Relaxed structures: Pd3InSn2

The In and Sn atoms of Pd3InSn2 were arranged in different patterns on the sites that they share. All patterns used one cell of 12 atoms with 6 of these sites, and the atoms and the lattice relaxed.

Pd3InSn2 (P6/mmm), P6/mmm order with 60% unlike pairs, relaxed in r2SCAN (VASP):
{"group": "P6/mmm", "cell": {"a": 5.655, "c": 4.437}, "sites": [["In", "1a", 0, 0, 0], ["Pd", "3f", 0, 0.5, 0], ["Sn", "2d", "1/3", "2/3", 0.5]]}

Pd3InSn2 (P6/mmm), P6/mmm order with 60% unlike pairs, relaxed in PBEsol (VASP):
{"group": "P6/mmm", "cell": {"a": 5.609, "c": 4.414}, "sites": [["In", "1a", 0, 0, 0], ["Pd", "3f", 0, 0.5, 0], ["Sn", "2d", "1/3", "2/3", 0.5]]}

Pd3InSn2 (P63/mmc), unstable to distortion according to a learned potential, relaxed in PBEsol (VASP):
{"group": "P6_3/mmc", "cell": {"a": 5.58, "c": 8.921}, "sites": [["In", "2c", "1/3", "2/3", 0.25], ["Pd", "6g", 0, 0.5, 0], ["Sn", "2a", 0, 0, 0], ["Sn", "2d", "1/3", "2/3", 0.75]]}

Pd3InSn2 (P-6m2), relaxed in PBEsol (VASP):
{"group": "P-6m2", "cell": {"a": 5.579, "c": 4.461}, "sites": [["In", "1b", 0, 0, 0.5], ["Pd", "3j", 0.167, 0.3341, 0], ["Sn", "1d", "1/3", "2/3", 0.5], ["Sn", "1e", "2/3", "1/3", 0]]}

Pd3InSn2 (P6/mmm), P6/mmm order with 30% unlike pairs, relaxed in r2SCAN (VASP):
{"group": "P6/mmm", "cell": {"a": 5.646, "c": 8.821}, "sites": [["In", "2c", "1/3", "2/3", 0], ["Pd", "6i", 0, 0.5, 0.2523], ["Sn", "2d", "1/3", "2/3", 0.5], ["Sn", "2e", 0, 0, 0.1738]]}

Pd3InSn2 (P6/mmm), P6/mmm order with 30% unlike pairs, relaxed in PBEsol (VASP):
{"group": "P6/mmm", "cell": {"a": 5.584, "c": 8.806}, "sites": [["In", "2c", "1/3", "2/3", 0], ["Pd", "6i", 0, 0.5, 0.2529], ["Sn", "2d", "1/3", "2/3", 0.5], ["Sn", "2e", 0, 0, 0.1742]]}
